Relaxed point defects in CdGa4P4S (R3m)

Each is one defect in a periodic cell, named by the atoms that it adds and removes. Nearby atoms may have rearranged, and its site needn't be the most stable one. Unless it was free, the lattice is the bulk crystal's, which may come from another functional.

One interstitial S atom (Cd7Ga28P28S8, charge -2), relaxed in r2SCAN:
71
Lattice="-7.77 -6.729 0 1.9425 -10.0935 0 0 -2.243 16.1515" pbc="T T T"
Cd -5.814 -16.808 0.03
Cd -3.967 -13.398 0.011
Cd -5.829 -10.098 0.038
Cd -1.939 -10.096 0.034
Cd -3.902 -6.832 0.026
Cd -0.029 -6.716 0.025
Cd -1.847 -3.31 0.021
S -3.878 -4.482 0.741
P -5.808 -16.761 2.543
P -5.826 -10.087 2.538
P -1.909 -10.14 2.545
P -0.084 -6.731 2.539
P -4.051 -13.364 2.635
P -3.906 -6.905 2.641
P -1.784 -3.278 2.644
Ga -3.883 -4.491 3.053
Ga -5.904 -14.53 3.335
Ga -3.892 -11.177 3.327
Ga 0.082 -11.185 3.339
Ga -5.855 -7.88 3.34
Ga -1.964 -7.928 3.342
Ga 0.045 -4.494 3.333
P -3.893 -4.485 5.568
P -5.857 -14.587 5.699
P -3.883 -11.181 5.687
P 0 -11.188 5.702
P -5.852 -7.857 5.699
P -1.933 -7.857 5.705
P 0.019 -4.492 5.694
Ga -3.865 -15.687 6.392
Ga -1.937 -12.366 6.382
Ga -5.807 -12.341 6.415
Ga -3.882 -8.958 6.446
Ga -1.959 -5.59 6.389
Ga -0.004 -2.248 6.44
Ga -0.002 -8.97 6.48
P -3.887 -15.699 8.766
P -1.94 -12.353 8.755
P -5.82 -12.34 8.763
P -3.884 -8.966 8.805
P -0.014 -8.973 8.818
P -1.947 -5.601 8.763
P 0.002 -2.244 8.793
Ga -5.825 -16.819 9.535
Ga -3.881 -13.464 9.524
Ga -5.815 -10.113 9.53
Ga -1.944 -10.128 9.539
Ga 0.01 -6.716 9.524
Ga -1.927 -3.365 9.537
Ga -3.878 -6.721 9.557
P -5.842 -16.814 11.883
P -3.894 -13.455 11.871
P -5.824 -10.112 11.874
P -1.942 -10.126 11.885
P -3.881 -6.725 11.903
P 0.017 -6.719 11.868
P -1.916 -3.355 11.886
Ga -5.818 -14.581 12.639
Ga -1.926 -14.541 12.611
Ga -3.879 -11.228 12.647
Ga -5.851 -7.873 12.606
Ga -1.898 -7.881 12.597
Ga 0.018 -4.495 12.646
Ga 0.012 -11.222 12.678
S -1.932 -14.44 14.822
S -5.939 -7.905 14.819
S -1.847 -7.911 14.811
S -5.856 -14.556 14.931
S -3.897 -11.245 14.938
S 0.034 -4.472 14.937
S 0.002 -11.21 14.972

One interstitial P atom (Cd7Ga28P29S7, charge +1), loosely relaxed in r2SCAN:
71
Lattice="-7.77 -6.729 0 1.9425 -10.0935 0 0 -2.243 16.1515" pbc="T T T"
Cd -5.919 -10.107 0.003
Cd -1.936 -10.113 0.009
Cd -0.097 -6.764 0.006
Cd -2.04 -3.433 0.045
P -4.56 -4.79 1.736
P -4.154 -13.419 2.383
P -4.034 -6.891 2.373
P -5.809 -16.768 2.464
P -5.72 -10.148 2.497
P -1.907 -10.058 2.513
P -0.089 -6.708 2.506
P -1.533 -3.169 2.505
Ga -5.961 -14.593 3.283
Ga -3.773 -11.222 3.314
Ga 0.079 -11.07 3.317
Ga -5.915 -7.935 3.286
Ga -1.981 -7.796 3.325
Ga 0.187 -4.518 3.343
Ga -3.264 -4.221 3.487
P -5.84 -14.575 5.634
P -5.828 -7.871 5.633
P -3.859 -11.224 5.666
P 0.025 -11.186 5.668
P -1.953 -7.845 5.676
P -3.839 -4.468 5.689
P 0.044 -4.491 5.685
Ga -3.896 -15.721 6.354
Ga -5.789 -12.354 6.443
Ga -3.879 -8.983 6.431
Ga 0.008 -8.96 6.444
Ga 0.015 -2.247 6.434
Ga -1.901 -12.299 6.452
Ga -1.887 -5.619 6.455
P -3.882 -15.706 8.73
P -5.825 -12.348 8.793
P -1.933 -12.336 8.8
P -3.895 -8.977 8.789
P -0.014 -8.964 8.794
P -1.944 -5.605 8.795
P -0.005 -2.251 8.788
Ga -5.825 -16.826 9.514
Ga -3.872 -13.482 9.523
Ga -5.828 -10.109 9.546
Ga -3.886 -6.734 9.534
Ga -0.002 -6.728 9.549
Ga -1.944 -10.095 9.553
Ga -1.933 -3.371 9.564
P -5.852 -16.832 11.878
P -3.901 -13.494 11.884
P -5.849 -10.118 11.908
P -1.963 -10.109 11.917
P -3.911 -6.742 11.9
P -0.034 -6.734 11.904
P -1.955 -3.376 11.93
Ga -5.86 -14.594 12.599
Ga -3.9 -11.259 12.603
Ga -5.856 -7.873 12.615
Ga -1.964 -7.868 12.647
Ga -1.95 -14.601 12.653
Ga -0.01 -11.227 12.65
Ga -0.009 -4.506 12.674
S -6.02 -14.551 14.886
S -3.929 -11.391 14.896
S -2.015 -7.875 14.949
S -5.873 -7.845 14.894
S -1.971 -14.587 14.96
S -0.029 -11.22 14.953
S -0.08 -4.508 14.973
Cd -4.061 -15.589 15.947
Cd -3.941 -9.16 15.949
Cd -0.012 -2.247 16.103

One interstitial P atom (Cd7Ga28P29S7, charge +3), relaxed in r2SCAN:
71
Lattice="-7.77 -6.729 0 1.9425 -10.0935 0 0 -2.243 16.1515" pbc="T T T"
P -5.778 -16.802 2.445
P -3.936 -13.426 2.462
P -5.782 -10.073 2.467
P -1.978 -10.058 2.464
P -3.897 -6.776 2.466
P -0.012 -6.78 2.465
P -1.949 -3.364 2.536
Ga -5.828 -14.59 3.236
Ga 0.012 -11.031 3.155
Ga -4.04 -4.574 3.154
Ga 0.158 -4.577 3.167
Ga -3.864 -11.217 3.263
Ga -5.826 -7.865 3.266
Ga -1.946 -7.843 3.274
P -1.977 -3.348 4.772
P -5.843 -14.606 5.607
P 0.016 -11.269 5.605
P -3.923 -11.187 5.629
P -1.961 -7.88 5.64
P -5.78 -7.834 5.629
P -3.847 -4.435 5.626
P -0.055 -4.445 5.623
Ga -3.968 -15.724 6.466
Ga -5.759 -12.392 6.457
Ga -2.05 -12.257 6.532
Ga -3.884 -8.971 6.464
Ga -0.012 -8.902 6.472
Ga -1.95 -5.716 6.531
Ga 0.127 -2.191 6.523
P -3.873 -15.688 8.799
P -5.842 -12.337 8.796
P -1.949 -12.324 8.847
P -3.888 -8.967 8.806
P -0.005 -8.989 8.804
P -1.946 -5.613 8.844
P 0.007 -2.238 8.839
Ga -5.812 -16.814 9.574
Ga -3.889 -13.459 9.582
Ga -5.81 -10.1 9.578
Ga -1.95 -10.079 9.595
Ga -3.884 -6.74 9.591
Ga 0.008 -6.744 9.577
Ga -1.935 -3.365 9.58
P -5.823 -16.821 11.926
P -3.889 -13.456 11.936
P -5.825 -10.096 11.931
P -1.942 -10.092 11.944
P -3.884 -6.728 11.945
P 0 -6.736 11.936
P -1.938 -3.363 11.937
Ga -5.82 -14.587 12.664
Ga -1.936 -14.58 12.657
Ga -3.878 -11.219 12.662
Ga 0.012 -11.217 12.658
Ga -5.819 -7.856 12.658
Ga -1.935 -7.855 12.671
Ga 0.012 -4.494 12.657
S -5.842 -14.578 14.956
S -1.972 -14.551 14.968
S -3.887 -11.217 14.953
S 0.005 -11.222 14.952
S -1.947 -7.882 14.981
S -5.815 -7.838 14.951
S 0.032 -4.474 14.968
Cd -1.945 -5.602 15.962
Cd -5.812 -19.042 16.089
Cd -3.908 -15.702 16.103
Cd -5.802 -12.351 16.112
Cd -1.943 -12.302 16.109
Cd -3.91 -8.993 16.11
Cd 0.015 -8.996 16.109

One interstitial P atom (Cd7Ga28P29S7, charge -1), loosely relaxed in r2SCAN:
71
Lattice="-7.77 -6.729 0 1.9425 -10.0935 0 0 -2.243 16.1515" pbc="T T T"
Cd -4.009 -13.365 0.015
Cd -0.098 -6.586 0.03
Cd -2.025 -3.362 0.004
Cd -2.104 -10.028 0.057
Cd -6.03 -9.76 0.234
Cd -4.225 -6.683 0.185
P -6.509 -7.373 1.636
P 1.388 -9.782 2.147
P -3.726 -13.638 2.504
P 0.11 -6.662 2.528
P -1.853 -3.378 2.508
P -2.001 -10.164 2.556
P -3.523 -6.825 2.616
P -5.645 -10.342 2.66
Ga -5.759 -14.541 3.24
Ga -0.057 -11.256 3.242
Ga -1.674 -7.941 3.335
Ga -3.71 -4.601 3.297
Ga 0.066 -4.468 3.337
Ga -3.782 -11.459 3.364
Ga -5.336 -8.12 3.396
P -5.787 -14.611 5.63
P 0.032 -11.241 5.631
P -3.83 -11.283 5.715
P -5.78 -7.877 5.667
P -1.865 -7.898 5.695
P -3.826 -4.515 5.668
P 0.032 -4.507 5.699
Ga -3.834 -15.717 6.403
Ga -5.789 -12.382 6.443
Ga -3.831 -9.014 6.411
Ga 0.066 -9.018 6.438
Ga -1.892 -5.651 6.441
Ga 0.034 -2.262 6.416
Ga -1.88 -12.377 6.454
P -3.882 -15.691 8.781
P -5.841 -12.351 8.812
P -1.945 -12.336 8.814
P -3.894 -8.968 8.774
P -0.002 -8.987 8.795
P -1.939 -5.613 8.802
P -0.008 -2.231 8.791
Ga -5.831 -10.097 9.548
Ga -1.965 -10.084 9.546
Ga -5.822 -16.808 9.557
Ga -3.887 -13.46 9.581
Ga -0.007 -6.756 9.572
Ga -3.879 -6.727 9.553
Ga -1.945 -3.364 9.556
P -5.884 -16.771 11.915
P -0.058 -13.423 11.909
P -5.879 -10.071 11.908
P -2.033 -10.056 11.895
P -3.918 -6.696 11.913
P -0.054 -6.738 11.935
P -3.938 -13.432 11.953
Ga -0.083 -11.161 12.592
Ga -5.871 -7.806 12.606
Ga -0.061 -4.484 12.608
Ga -1.986 -14.553 12.693
Ga -3.946 -11.191 12.717
Ga -2.002 -7.835 12.726
Ga -5.871 -14.546 12.751
S -0.318 -11.01 14.847
S -5.951 -7.705 14.855
S -0.164 -4.456 14.863
S -2.013 -14.511 14.986
S -5.924 -14.379 15.04
S -4.03 -11.139 14.997
S -2.157 -7.855 15.012
Cd 1.65 -12.175 15.716

One interstitial P atom (Cd7Ga28P29S7, charge -3), loosely relaxed in r2SCAN:
71
Lattice="-7.77 -6.729 0 1.9425 -10.0935 0 0 -2.243 16.1515" pbc="T T T"
Cd -4.251 -13.821 0.142
Cd -5.392 -10.187 0.094
Cd -0.105 -6.302 0.151
P -1.943 -10.121 2.447
P -3.873 -6.714 2.444
P -5.846 -16.818 2.493
P -1.945 -3.341 2.482
P -3.949 -13.492 2.594
P -5.797 -10.091 2.55
P -0.021 -6.689 2.608
Ga -1.956 -7.894 3.225
Ga -5.804 -7.823 3.218
Ga -3.88 -4.484 3.238
Ga -5.861 -14.607 3.339
Ga -3.873 -11.221 3.274
Ga -0.002 -11.209 3.277
Ga 0.001 -4.452 3.295
P -3.91 -11.203 5.628
P -0.005 -11.204 5.644
P -1.952 -7.891 5.599
P -5.784 -7.812 5.588
P -3.892 -4.485 5.616
P -5.853 -14.586 5.704
P 0.005 -4.453 5.652
Ga -1.936 -5.654 6.326
Ga 0.06 -2.19 6.345
Ga -3.876 -15.695 6.44
Ga -5.829 -12.331 6.441
Ga -1.974 -12.322 6.357
Ga -3.882 -8.974 6.441
Ga -0.012 -8.983 6.458
P -1.938 -5.66 8.649
P -1.986 -12.305 8.674
P 0.065 -2.193 8.658
P -3.884 -15.699 8.811
P -5.823 -12.334 8.811
P -3.888 -8.967 8.819
P -0.009 -8.963 8.822
Ga -1.916 -3.356 9.1
Ga -5.832 -16.84 9.605
Ga -3.848 -13.459 9.599
Ga -5.846 -10.094 9.599
Ga -1.925 -10.113 9.599
Ga -3.859 -6.705 9.592
Ga -0.006 -6.701 9.602
P -1.933 -3.369 11.292
P -5.879 -16.864 11.971
P -3.837 -13.475 11.963
P -1.914 -10.154 11.96
P -5.909 -10.087 11.964
P -3.842 -6.673 11.956
P -0.01 -6.66 11.967
Ga -5.829 -14.586 12.691
Ga -1.725 -14.456 12.728
Ga -0.003 -11.49 12.724
Ga -3.919 -11.213 12.66
Ga -1.91 -7.883 12.663
Ga -5.8 -7.823 12.66
Ga -0.236 -4.353 12.771
P -0.073 -13.456 14.067
S -3.643 -11.203 14.943
S -5.922 -8.072 14.94
S -2.032 -7.664 14.948
S -5.833 -14.573 14.98
S -2.428 -14.867 15.232
S 0.403 -4.733 15.205
S 0.052 -10.726 15.258
Cd -1.704 -12.494 16.051
Cd 1.732 -12.488 16.094
Cd -3.864 -8.962 16.075
Cd -1.995 -5.336 16.076

One interstitial P atom (Cd7Ga28P29S7, charge +2, atomic moments summing to 0.5 μB), loosely relaxed in r2SCAN:
71
Lattice="-7.77 -6.729 0 1.9425 -10.0935 0 0 -2.243 16.1515" pbc="T T T"
Cd -5.933 -10.077 0.003
Cd -2.033 -3.427 0.021
P -4.511 -4.73 1.526
P -4.027 -13.449 2.41
P -5.818 -16.809 2.466
P -5.736 -10.073 2.496
P -1.883 -10.056 2.474
P -3.955 -6.719 2.467
P 0.026 -6.685 2.483
P -1.688 -3.259 2.528
Ga -5.884 -14.634 3.302
Ga -3.782 -11.135 3.299
Ga 0.06 -11.127 3.329
Ga -5.884 -7.856 3.323
Ga -1.837 -7.827 3.303
Ga 0.168 -4.485 3.341
Ga -3.362 -4.41 3.581
P -5.841 -14.585 5.648
P -3.875 -11.233 5.647
P 0.009 -11.202 5.671
P -5.839 -7.868 5.659
P -1.961 -7.846 5.651
P 0.027 -4.495 5.681
P -3.884 -4.489 5.778
Ga -3.93 -15.741 6.425
Ga -5.806 -12.357 6.442
Ga -3.888 -8.986 6.421
Ga -0.003 -8.97 6.439
Ga 0 -2.257 6.443
Ga -1.921 -12.294 6.46
Ga -1.891 -5.632 6.469
P -3.899 -15.71 8.776
P -5.834 -12.349 8.791
P -1.947 -12.336 8.804
P -3.899 -8.979 8.779
P -0.019 -8.97 8.79
P -1.951 -5.611 8.803
P -0.013 -2.253 8.792
Ga -5.838 -16.835 9.533
Ga -3.886 -13.474 9.535
Ga -5.833 -10.11 9.542
Ga -3.892 -6.74 9.54
Ga -0.007 -6.734 9.547
Ga -1.951 -10.095 9.551
Ga -1.943 -3.372 9.558
P -5.854 -16.83 11.896
P -3.902 -13.482 11.894
P -5.848 -10.115 11.909
P -1.963 -10.107 11.916
P -3.906 -6.742 11.906
P -0.033 -6.732 11.902
P -1.956 -3.373 11.922
Ga -5.858 -14.587 12.593
Ga -1.948 -14.595 12.634
Ga -3.898 -11.247 12.607
Ga -0.012 -11.228 12.64
Ga -5.849 -7.87 12.604
Ga -1.959 -7.869 12.636
Ga -0.013 -4.504 12.657
S -1.97 -14.59 14.943
S -6.027 -14.518 14.891
S -3.93 -11.379 14.918
S -0.018 -11.221 14.944
S -5.884 -7.861 14.905
S -1.991 -7.876 14.946
S -0.092 -4.509 14.965
Cd -4.079 -15.582 15.874
Cd -3.918 -9.147 15.92
Cd -1.921 -12.362 16.121
Cd -0.08 -9.019 16.139
Cd -0.032 -2.266 16.105

One interstitial Cd atom (Cd8Ga28P28S7, charge +2), relaxed in r2SCAN:
71
Lattice="-7.77 -6.729 0 1.9425 -10.0935 0 0 -2.243 16.1515" pbc="T T T"
Cd -5.855 -10.077 0.002
Cd 0.024 -6.721 0.005
Cd -1.949 -3.392 0.001
Cd -5.823 -5.607 1.4
P -5.88 -16.832 2.539
P -3.885 -13.408 2.542
P -5.86 -10.101 2.493
P -1.943 -10.089 2.474
P -3.853 -6.766 2.547
P -0.007 -6.707 2.498
P -1.93 -3.379 2.492
Ga -0.086 -11.284 3.307
Ga -3.891 -11.103 3.304
Ga -1.841 -7.903 3.315
Ga 0 -4.492 3.316
Ga -5.888 -14.532 3.368
Ga -5.833 -7.931 3.365
Ga -3.813 -4.462 3.367
P -3.89 -11.213 5.649
P -5.834 -14.571 5.696
P -0.003 -11.208 5.652
P -5.835 -7.854 5.692
P -1.951 -7.845 5.658
P -3.891 -4.486 5.694
P -0.005 -4.479 5.662
Ga -3.886 -15.707 6.445
Ga -5.828 -12.323 6.431
Ga -1.94 -12.332 6.428
Ga -3.877 -8.979 6.432
Ga -0.003 -8.974 6.434
Ga -1.931 -5.607 6.433
Ga -0.005 -2.25 6.437
P -3.889 -15.702 8.798
P -5.826 -12.328 8.786
P -1.946 -12.33 8.782
P -3.881 -8.97 8.789
P -0.007 -8.974 8.788
P -1.944 -5.608 8.786
P -0.007 -2.244 8.792
Ga -5.827 -16.828 9.538
Ga -3.879 -13.459 9.532
Ga -5.82 -10.093 9.535
Ga -1.937 -10.096 9.543
Ga -3.878 -6.731 9.539
Ga 0.008 -6.73 9.525
Ga -1.943 -3.367 9.534
P -5.83 -16.82 11.911
P -3.888 -13.458 11.901
P -5.828 -10.095 11.909
P -1.945 -10.089 11.91
P -3.882 -6.728 11.913
P 0.002 -6.725 11.89
P -1.941 -3.363 11.903
Ga -5.823 -14.576 12.62
Ga -1.936 -14.577 12.617
Ga -3.874 -11.223 12.62
Ga 0.003 -11.219 12.619
Ga -5.82 -7.854 12.597
Ga -1.926 -7.851 12.622
Ga 0.003 -4.493 12.621
S -1.877 -14.556 14.927
S -5.87 -14.54 14.931
S -3.903 -11.289 14.93
S -0.054 -11.164 14.928
S -1.892 -7.835 14.932
S -0.018 -4.535 14.932
S -5.824 -7.847 14.959
Cd -3.879 -15.489 16.037
Cd 1.758 -12.429 16.036
Cd -3.701 -9.094 16.046
Cd -1.941 -12.339 16.127

One interstitial Ga atom (Cd7Ga29P28S7, charge +3), relaxed in r2SCAN:
71
Lattice="-7.77 -6.729 0 1.9425 -10.0935 0 0 -2.243 16.1515" pbc="T T T"
Ga -5.82 -5.595 1.485
P -1.93 -10.081 2.439
P -5.773 -16.774 2.482
P -3.879 -13.512 2.487
P -5.847 -10.108 2.478
P -3.923 -6.707 2.498
P -0.003 -6.693 2.483
P -1.911 -3.373 2.476
Ga -0.091 -11.283 3.298
Ga -3.874 -11.083 3.294
Ga -1.825 -7.902 3.3
Ga 0.011 -4.484 3.328
Ga -5.902 -14.521 3.385
Ga -5.814 -7.943 3.38
Ga -3.786 -4.45 3.385
P -3.871 -11.225 5.629
P 0.03 -11.189 5.633
P -1.955 -7.837 5.64
P -5.824 -14.561 5.702
P -5.822 -7.849 5.694
P -3.876 -4.48 5.699
P 0.006 -4.474 5.666
Ga -3.874 -15.699 6.447
Ga -5.816 -12.313 6.441
Ga -1.912 -12.322 6.418
Ga -3.869 -8.981 6.43
Ga 0.006 -8.96 6.434
Ga -1.919 -5.604 6.44
Ga 0.013 -2.247 6.443
P -3.873 -15.693 8.796
P -5.81 -12.319 8.794
P -1.918 -12.322 8.772
P -3.87 -8.973 8.788
P 0.012 -8.962 8.791
P -1.937 -5.606 8.792
P 0.008 -2.232 8.795
Ga -5.805 -16.818 9.545
Ga -3.856 -13.448 9.526
Ga -5.809 -10.08 9.547
Ga -1.919 -10.092 9.539
Ga -3.873 -6.733 9.543
Ga 0.021 -6.719 9.533
Ga -1.922 -3.364 9.536
P -5.814 -16.808 11.932
P -3.866 -13.447 11.898
P -5.812 -10.083 11.934
P -1.929 -10.083 11.905
P -3.868 -6.726 11.932
P 0.016 -6.721 11.9
P -1.924 -3.355 11.904
Ga -5.802 -14.558 12.623
Ga -1.918 -14.567 12.612
Ga -3.854 -11.216 12.621
Ga 0.015 -11.212 12.616
Ga -1.909 -7.852 12.627
Ga -5.806 -7.844 12.608
Ga 0.015 -4.489 12.62
S -5.854 -14.532 14.935
S -1.85 -14.549 14.925
S -3.892 -11.277 14.935
S -0.035 -11.15 14.929
S -1.877 -7.83 14.939
S 0.001 -4.53 14.934
S -5.809 -7.832 15.115
Cd -3.855 -15.471 16.011
Cd 1.773 -12.423 16.005
Cd -3.695 -9.081 16.024
Cd -5.838 -12.315 16.14
Cd -1.923 -12.326 16.094
Cd 0.041 -8.952 16.145
Cd -1.928 -5.631 16.138

One interstitial Ga atom (Cd7Ga29P28S7, charge +1), loosely relaxed in r2SCAN:
71
Lattice="-7.77 -6.729 0 1.9425 -10.0935 0 0 -2.243 16.1515" pbc="T T T"
Cd -5.838 -10.088 0.005
Cd -1.944 -10.099 0.02
Cd -0.001 -6.725 0.005
Cd -1.942 -3.369 0.003
Ga -5.829 -5.617 1.457
P -3.88 -13.39 2.5
P -5.847 -10.1 2.499
P -1.957 -10.098 2.519
P 1.86 -10.11 2.52
P -3.818 -6.767 2.512
P -0.014 -6.714 2.499
P -1.922 -3.354 2.495
Ga -5.874 -14.535 3.313
Ga -3.896 -11.153 3.331
Ga -0.074 -11.243 3.338
Ga -5.831 -7.904 3.313
Ga -1.866 -7.887 3.34
Ga -3.813 -4.464 3.307
Ga -0.001 -4.484 3.289
P -0.003 -4.48 5.645
P -5.83 -14.576 5.659
P -3.891 -11.208 5.675
P -0.015 -11.218 5.681
P -1.934 -7.853 5.682
P -5.83 -7.849 5.66
P -3.888 -4.484 5.656
Ga -3.88 -15.702 6.416
Ga -5.831 -12.334 6.421
Ga -1.945 -12.341 6.439
Ga -3.876 -8.974 6.434
Ga 0.008 -8.976 6.437
Ga -1.93 -5.604 6.42
Ga 0.001 -2.25 6.421
P -3.888 -15.7 8.779
P -5.831 -12.339 8.779
P -1.951 -12.338 8.795
P -3.885 -8.965 8.791
P -0.002 -8.974 8.79
P -1.942 -5.602 8.778
P -0.002 -2.247 8.782
Ga -5.824 -16.829 9.534
Ga -3.886 -13.465 9.545
Ga -5.819 -10.102 9.535
Ga -1.939 -10.097 9.546
Ga -3.876 -6.724 9.537
Ga 0.004 -6.732 9.533
Ga -1.938 -3.366 9.543
P -5.83 -16.824 11.896
P -3.891 -13.465 11.913
P -5.825 -10.1 11.896
P -1.945 -10.091 11.916
P -3.878 -6.722 11.899
P 0.001 -6.727 11.897
P -1.935 -3.364 11.913
Ga -5.828 -14.589 12.634
Ga -1.931 -14.581 12.633
Ga -3.878 -11.225 12.635
Ga 0.007 -11.217 12.636
Ga -5.819 -7.853 12.598
Ga -1.932 -7.848 12.631
Ga 0.014 -4.493 12.635
S -5.87 -14.558 14.938
S -1.894 -14.555 14.937
S -3.891 -11.269 14.941
S -0.05 -11.181 14.942
S -5.837 -7.847 14.904
S -1.915 -7.826 14.936
S -0.001 -4.519 14.939
Cd -3.883 -15.554 16.055
Cd 1.806 -12.401 16.07
Cd -3.767 -9.051 16.063

One interstitial Ga atom (Cd7Ga29P28S7, charge +2, atomic moments summing to 0.6 μB), loosely relaxed in r2SCAN:
71
Lattice="-7.77 -6.729 0 1.9425 -10.0935 0 0 -2.243 16.1515" pbc="T T T"
Ga -5.821 -5.596 1.494
P -5.832 -16.806 2.503
P -3.874 -13.442 2.496
P -5.839 -10.104 2.489
P -1.935 -10.087 2.48
P -3.865 -6.73 2.503
P -0.005 -6.701 2.492
P -1.908 -3.353 2.488
Ga -0.065 -11.25 3.32
Ga -3.876 -11.118 3.313
Ga -1.847 -7.89 3.32
Ga 0.011 -4.482 3.313
Ga -5.886 -14.524 3.354
Ga -5.811 -7.927 3.351
Ga -3.79 -4.448 3.351
P -5.821 -14.563 5.684
P -3.872 -11.212 5.655
P 0.015 -11.2 5.661
P -5.819 -7.844 5.68
P -1.936 -7.841 5.662
P -3.875 -4.48 5.68
P 0.009 -4.476 5.66
Ga -3.871 -15.696 6.432
Ga -5.814 -12.317 6.436
Ga -1.92 -12.329 6.429
Ga -3.865 -8.973 6.431
Ga 0.014 -8.965 6.437
Ga -1.918 -5.602 6.433
Ga 0.014 -2.246 6.433
P -3.872 -15.695 8.787
P -5.812 -12.323 8.79
P -1.927 -12.327 8.782
P -3.871 -8.967 8.787
P 0.012 -8.966 8.79
P -1.934 -5.603 8.787
P 0.01 -2.234 8.788
Ga -5.806 -16.819 9.54
Ga -3.862 -13.455 9.532
Ga -5.808 -10.085 9.543
Ga -1.922 -10.091 9.54
Ga -3.868 -6.729 9.542
Ga 0.02 -6.722 9.53
Ga -1.922 -3.362 9.536
P -5.811 -16.812 11.913
P -3.868 -13.453 11.9
P -5.81 -10.087 11.915
P -1.929 -10.086 11.907
P -3.87 -6.724 11.916
P 0.014 -6.72 11.894
P -1.923 -3.355 11.903
Ga -5.807 -14.568 12.62
Ga -1.915 -14.573 12.616
Ga -3.859 -11.219 12.623
Ga 0.021 -11.21 12.62
Ga -5.807 -7.847 12.623
Ga -1.915 -7.847 12.623
Ga 0.022 -4.486 12.622
S -5.852 -14.541 14.93
S -1.864 -14.549 14.927
S -3.884 -11.268 14.935
S -0.032 -11.163 14.932
S -1.89 -7.828 14.933
S 0.005 -4.521 14.933
S -5.817 -7.833 15.003
Cd -3.86 -15.51 16.03
Cd 1.804 -12.407 16.034
Cd -3.732 -9.058 16.04
Cd -5.832 -12.317 16.146
Cd -1.925 -12.329 16.13
Cd 0.032 -8.956 16.148
Cd -1.929 -5.623 16.145

S in place of one Cd atom (Cd6Ga28P28S8, charge +1, atomic moments summing to 0.6 μB), loosely relaxed in r2SCAN:
70
Lattice="-7.77 -6.729 0 1.9425 -10.0935 0 0 -2.243 16.1515" pbc="T T T"
S -5.83 -16.832 0.677
P -3.88 -13.468 2.45
P -1.954 -10.089 2.445
P -0.011 -6.725 2.445
P -5.839 -10.102 2.451
P -3.881 -6.727 2.451
P -1.954 -3.373 2.462
P -5.816 -16.851 2.681
Ga -3.897 -11.217 3.235
Ga -1.943 -7.845 3.249
Ga -5.837 -14.425 3.32
Ga -0.14 -11.282 3.33
Ga -5.716 -7.915 3.328
Ga -3.895 -4.494 3.265
Ga -0.01 -4.471 3.259
P -3.888 -11.218 5.608
P -1.95 -7.851 5.615
P -3.888 -4.482 5.625
P -0.004 -4.495 5.621
P -5.833 -14.579 5.653
P -0.013 -11.218 5.663
P -5.817 -7.862 5.666
Ga -3.875 -15.698 6.414
Ga -5.827 -12.316 6.42
Ga -1.969 -12.343 6.43
Ga -3.867 -8.986 6.428
Ga -0.018 -8.961 6.426
Ga -1.948 -5.609 6.404
Ga -0.001 -2.259 6.414
P -3.882 -15.7 8.77
P -5.83 -12.341 8.775
P -1.946 -12.337 8.782
P -3.879 -8.975 8.779
P -0.003 -8.966 8.78
P -1.944 -5.612 8.762
P -0.001 -2.246 8.77
Ga -5.823 -16.821 9.542
Ga -5.822 -10.097 9.545
Ga -3.879 -6.731 9.549
Ga -1.94 -3.372 9.543
Ga -3.884 -13.462 9.554
Ga -1.938 -10.093 9.558
Ga -0.002 -6.725 9.558
P -5.827 -16.816 11.896
P -3.884 -13.453 11.915
P -5.825 -10.091 11.899
P -1.943 -10.086 11.916
P -3.881 -6.731 11.915
P 0 -6.72 11.926
P -1.945 -3.363 11.898
Ga -5.821 -14.582 12.663
Ga -1.933 -14.582 12.658
Ga -3.88 -11.211 12.662
Ga 0.006 -11.215 12.656
Ga -5.825 -7.851 12.657
Ga -1.934 -7.85 12.677
Ga 0.005 -4.471 12.668
S 0.096 -11.279 14.917
S -5.94 -7.922 14.927
S -0.003 -4.363 14.945
S -1.978 -14.62 14.953
S -5.839 -14.534 14.959
S -3.836 -11.212 14.957
S -1.938 -7.841 14.974
Cd -3.941 -15.792 16.074
Cd -1.85 -12.351 16.068
Cd -5.855 -12.251 16.077
Cd 0.021 -9.058 16.061
Cd -3.958 -8.938 16.073
Cd -1.89 -5.553 16.085

S in place of one Ga atom (Cd7Ga27P28S8, charge +3), loosely relaxed in r2SCAN:
70
Lattice="-7.77 -6.729 0 1.9425 -10.0935 0 0 -2.243 16.1515" pbc="T T T"
P -5.809 -16.725 2.526
P -3.977 -13.506 2.52
P -1.985 -10.153 2.462
P -5.876 -10.03 2.453
P 0.027 -6.775 2.523
P -3.809 -6.711 2.457
P -1.946 -3.349 2.457
S -5.806 -14.589 3.301
Ga -3.961 -11.152 3.324
Ga -0.059 -11.225 3.334
Ga -1.96 -7.956 3.336
Ga -5.705 -7.827 3.331
Ga -3.825 -4.532 3.331
Ga 0.016 -4.439 3.325
P -5.829 -14.574 5.619
P -3.889 -11.203 5.656
P -0.009 -11.225 5.663
P -5.824 -7.859 5.661
P -1.964 -7.847 5.668
P -3.873 -4.472 5.66
P -0.022 -4.463 5.657
Ga -3.814 -15.736 6.417
Ga -5.835 -12.257 6.413
Ga -1.949 -12.337 6.447
Ga -0.061 -9.006 6.416
Ga -1.934 -5.607 6.445
Ga -3.883 -8.976 6.459
Ga 0.002 -2.231 6.451
P -3.903 -15.69 8.775
P -5.833 -12.358 8.77
P -1.943 -12.333 8.793
P -3.883 -8.97 8.798
P 0.022 -8.955 8.774
P -1.948 -5.606 8.79
P -0.004 -2.246 8.797
Ga -5.82 -10.102 9.539
Ga -1.927 -10.093 9.541
Ga -3.881 -6.731 9.549
Ga -5.82 -16.831 9.554
Ga -3.876 -13.458 9.55
Ga -0.003 -6.722 9.558
Ga -1.942 -3.371 9.563
P -5.829 -16.821 11.922
P -3.89 -13.46 11.914
P -5.827 -10.104 11.906
P -1.929 -10.082 11.911
P -3.888 -6.728 11.921
P 0.004 -6.716 11.928
P -1.951 -3.366 11.935
Ga -5.823 -14.581 12.643
Ga -3.868 -11.217 12.627
Ga 0.006 -11.219 12.644
Ga -5.819 -7.862 12.626
Ga -1.95 -14.589 12.657
Ga -1.926 -7.85 12.651
Ga 0.006 -4.473 12.662
S -3.874 -11.21 14.933
S -5.793 -7.878 14.946
S -1.982 -14.611 14.979
S -5.832 -14.548 14.962
S -0.027 -11.229 14.964
S -1.898 -7.847 14.972
S -0.009 -4.439 14.984
Cd -5.822 -18.998 16.085
Cd -3.944 -15.747 16.074
Cd -1.97 -12.361 16.098
Cd -5.821 -12.298 16.085
Cd -3.84 -8.985 16.092
Cd 0.045 -9.001 16.092
Cd -1.944 -5.601 16.089
